Relaxed structures: amorphous Zn43Sn37In20 oxide

A learned potential made each cell by melting and quenching, and DFT then relaxed it at 0 K.

A cell of the glass, with its volume free (In8O60Sn15Zn18), relaxed in r2SCAN+rVV10:
101
Lattice="10.7737 0 0 0 10.7737 0 0 0 10.7737" pbc="T T T"
O 4.474 0.644 0.036
O 0.941 5.174 0.054
O 3.383 3.249 0.232
O 8.851 7.001 0.249
Sn 7.842 5.257 0.284
O 6.055 6.205 0.474
Zn 1.892 8.754 0.472
Zn 7.829 0.674 0.587
O 3.765 8.411 0.66
O 9.374 10.315 0.694
Sn 2.769 1.308 0.89
In 5.079 4.4 0.93
O 0.206 8.029 1.067
O 7.016 3.576 1.172
Sn 2.101 4.317 1.468
O 9.325 4.621 1.538
O 3.461 5.79 1.525
O 1.664 10.471 1.501
Sn 10.565 6.183 1.601
In 5.19 9.875 1.553
In 8.637 8.527 1.734
O 1.467 2.52 1.987
O 6.809 0.576 2.163
Zn 10.677 0.033 2.328
O 6.707 8.582 2.371
O 3.931 0.739 2.539
O 9.451 1.645 2.934
O 4.672 3.667 2.872
O 1.212 5.48 2.853
In 8.207 3.424 2.982
Zn 5.421 1.879 3.073
Sn 3.166 6.906 3.237
O 9.389 6.9 3.16
O 4.233 8.843 3.38
O 9.387 9.663 3.368
O 5.18 6.487 3.617
O 1.709 8.243 3.576
Zn 0.447 2.356 3.735
In 2.671 10.208 3.693
Sn 8.105 0.349 3.92
O 0.921 0.417 4.107
O 7.107 4.838 4.196
Zn 10.612 8.189 4.163
Sn 6.019 8.254 4.242
O 7.039 2.056 4.334
O 9.545 3.951 4.607
Sn 5.084 4.667 4.609
O 6.518 10.225 4.78
O 3.166 5.696 4.922
Sn 8.691 5.884 4.957
O 1.624 2.995 5.107
O 7.753 7.73 5.158
O 4.629 2.779 5.39
O 3.747 0.251 5.479
O 10.636 6.286 5.539
Zn 0.963 4.629 5.823
Zn 0.228 0.005 5.859
O 9.134 0.7 5.876
O 10.542 8.94 5.99
In 5.924 1.208 6.063
Zn 9.008 2.822 6.112
Sn 2.946 2 6.229
O 5.168 7.995 6.158
O 5.156 5.162 6.611
O 2.515 8.2 6.587
Zn 4 9.505 6.607
Sn 3.709 6.533 6.838
O 8.13 5.822 6.931
Sn 0.673 7.503 6.955
O 1.517 0.75 7.146
O 7.521 2.189 7.239
In 7.327 8.119 7.197
O 10.421 3.681 7.26
O 1.84 5.76 7.279
O 6.559 10.27 7.446
O 2.562 3.225 7.823
Sn 8.42 0.328 7.868
O 4.662 1.459 7.886
Zn 6.497 5.244 8.027
Zn 9.572 5.201 8.107
O 8.829 9.16 8.328
In 0.735 2.37 8.419
O 10.649 6.746 8.641
O 3.967 9.513 8.572
Zn 2.222 10.355 8.612
O 6.344 7.083 8.654
O 9.874 1.165 8.917
Zn 4.079 3.124 8.927
O 3.628 6.561 8.977
Zn 7.148 2.867 9.077
Sn 5.414 0.004 9.159
O 8.303 4.432 9.344
Zn 1.774 5.916 9.271
O 5.632 4.033 9.453
O 0.951 9.19 9.481
O 7.202 0.999 9.609
Zn 9.923 8.211 9.723
O 1.647 1.18 9.949
Sn 5.022 7.59 10.066
Zn 0.003 0.009 10.222
O 6.144 9.297 10.411

A cell of the glass, with its volume free (In8O59Sn15Zn17), relaxed in r2SCAN+rVV10:
99
Lattice="10.7143 0 0 0 10.7143 0 0 0 10.7143" pbc="T T T"
O 6.637 5 0.022
Sn 4.444 0.059 0.123
In 10.541 3.38 0.375
O 0.457 10.425 0.401
O 9.383 5.206 0.619
O 3.576 4.82 0.653
O 8.53 2.643 0.798
O 4.751 1.977 0.867
O 1.467 7.499 0.962
O 4.544 7.516 1.066
Sn 8.437 0.62 1.216
O 1.686 2.336 1.206
Zn 6.48 8.383 1.24
Sn 10.482 8.627 1.241
O 6.097 10.357 1.204
O 1.051 4.78 1.492
Sn 7.773 4.434 1.621
O 3.206 10.296 1.633
O 8.584 9.348 1.75
In 4.93 5.682 1.96
Zn 2.897 8.359 2.017
Sn 1.366 0.536 2.106
O 7.268 6.422 2.134
O 10.1 1.015 2.467
Zn 5.718 2.164 2.537
Zn 10.488 5.667 2.57
O 6.048 4.054 2.692
O 1.012 9.383 2.763
O 7.487 1.15 2.94
Zn 1.973 3.539 2.98
O 9.977 7.451 3.01
O 9.075 4.384 3.14
O 6.068 8.291 3.287
O 3.509 4.785 3.649
Sn 8.029 7.678 3.565
In 6.171 10.328 3.642
O 2.056 1.576 3.82
O 2.745 7.554 3.895
O 0.745 4.709 4.165
In 9.182 0.652 4.366
O 5.395 1.546 4.383
Zn 0.808 8.66 4.498
O 8.06 9.517 4.535
Zn 5.338 4.341 4.64
Zn 3.613 0.842 4.73
Sn 2.174 5.877 4.839
Zn 4.514 7.882 4.752
O 4.609 9.816 4.998
Sn 9.229 4.135 5.067
O 10.038 2.345 5.252
O 5.367 6.206 5.277
O 8.233 6.615 5.283
O 0.104 10.313 5.331
O 7.289 3.732 5.361
O 0.777 7.351 5.934
In 1.036 1.392 6.033
O 4.722 3.343 6.241
O 7.98 0.861 6.326
Sn 6.386 2.172 6.351
Zn 7.684 9.662 6.498
O 2.899 0.453 6.574
O 10.164 4.947 6.572
Sn 6.67 6.601 6.732
O 2.454 5.52 6.798
Zn 9.664 6.902 6.826
O 3.568 8.043 6.778
O 6.197 8.568 7.024
O 1.887 2.938 7.095
Sn 4.43 9.792 7.129
Zn 10.615 9.708 7.204
O 5.371 0.799 7.476
Zn 4.069 4.722 7.474
O 9.025 8.74 7.535
Zn 3.614 1.968 7.706
Sn 1.948 7.373 7.742
O 8.185 6.13 7.928
O 0.026 0.821 7.968
Sn 0.687 4.237 7.963
O 7.197 2.841 8.095
O 5.505 5.833 8.207
O 1.354 9.137 8.33
In 8.866 1.668 8.399
O 0.612 6.122 8.8
O 4.322 3.374 8.956
O 9.972 3.325 9.064
Zn 6.191 4.003 9.188
O 3.082 6.721 9.307
O 4.472 9.477 9.266
Zn 1.275 0.053 9.385
Zn 8.445 9.151 9.393
In 4.99 7.416 9.592
O 2.991 1.079 9.702
O 1.687 3.968 9.76
O 8.365 0.288 9.935
In 8.337 6.326 9.957
O 6.939 7.952 10.085
O 9.675 7.926 10.294
Sn 3.256 2.958 10.612
Sn 1.878 5.851 10.657

A cell of the glass, with its volume free (In8O60Sn15Zn18), relaxed in r2SCAN+rVV10:
101
Lattice="10.9253 0 0 0 10.9253 0 0 0 10.9253" pbc="T T T"
Zn 8.612 8.222 0.052
Zn 2.649 0.382 0.19
O 1.585 2.636 0.278
O 9.188 6.38 0.431
O 9.38 1.569 0.671
Zn 10.746 5.145 0.721
O 4.378 4.809 1.035
O 0.789 0.098 1.055
O 4.119 1.389 1.083
Sn 2.731 6.446 1.077
Sn 0.18 2.07 1.624
In 10.875 9.137 1.608
O 6.914 4.412 1.728
O 8.709 9.441 1.663
In 3.161 3.144 1.777
O 1.205 7.495 2.008
O 4.201 7.351 2.097
Zn 8.611 0.481 2.191
O 10.091 4.081 2.3
In 8.617 5.674 2.358
O 6.844 1.218 2.534
Zn 5.45 5.844 2.519
O 2.395 4.998 2.573
Sn 4.986 0.515 2.692
O 7.026 6.911 2.813
O 1.712 2.191 2.943
O 5.833 9.54 2.862
Zn 6.579 3.073 3.058
O 9.642 7.345 3.181
O 3.291 10.383 3.2
O 10.169 1.35 3.27
Sn 7.712 8.692 3.303
O 4.64 2.518 3.499
Sn 4.104 8.605 3.629
O 0.312 9.534 3.742
In 1.26 0.454 4.046
O 8.461 10.451 4.049
Zn 9.718 3.14 4.069
Sn 0.549 7.475 4.069
O 4.849 5.572 4.377
Sn 2.859 5.401 4.461
O 2.591 7.486 4.462
O 7.759 2.933 4.613
Zn 7.366 0.974 4.887
O 0.905 5.614 4.927
O 5.465 0.538 5.192
O 5.105 8.42 5.332
O 7.891 8.403 5.33
O 2.577 1.052 5.45
Sn 4.223 2.149 5.485
O 9.076 5.286 5.592
O 3.02 3.85 5.709
Sn 9.564 9.763 5.662
O 10.564 2.98 5.784
O 10.538 7.938 5.798
Zn 5.299 6.622 5.979
O 0.127 0.118 6.191
In 7.458 4.106 6.377
O 8.413 0.412 6.492
Sn 8.733 7.044 6.544
O 5.551 3.325 6.639
In 0.064 4.811 6.665
In 5.18 9.936 6.769
O 6.943 6.169 7.018
Sn 9.908 1.636 7.115
O 3.201 9.959 7.281
In 1.98 0.683 7.461
O 4.194 5.982 7.526
O 3.674 2.003 7.606
O 9.113 8.878 7.604
Sn 3.735 4.079 7.661
O 8.553 3.032 7.885
O 1.72 4.578 8.084
O 9.884 6.202 8.078
O 0.578 2.066 8.245
O 6.107 0.143 8.324
O 1.537 7.863 8.294
O 5.041 8.481 8.41
Zn 7.943 10.266 8.454
Zn 10.644 8.149 8.642
Zn 5.417 1.868 8.725
Zn 5.696 6.726 8.69
O 9.359 0.667 9.018
Sn 3.048 8.956 9.046
Zn 2.062 6.215 9.071
O 4.554 3.588 9.448
O 1.726 10.656 9.386
Zn 0.985 3.458 9.574
Zn 8.796 5.569 9.585
O 6.836 5.621 9.789
Sn 8.729 2.388 9.89
O 7.399 9.066 9.892
Zn 5.688 9.664 10.031
O 9.938 3.965 10.111
Zn 10.844 10.789 10.057
O 6.798 2.493 10.247
O 3.364 7.179 10.225
O 10.44 8.892 10.447
O 3.949 9.928 10.59
Sn 5.906 4.214 10.811
O 1.461 5.403 10.811
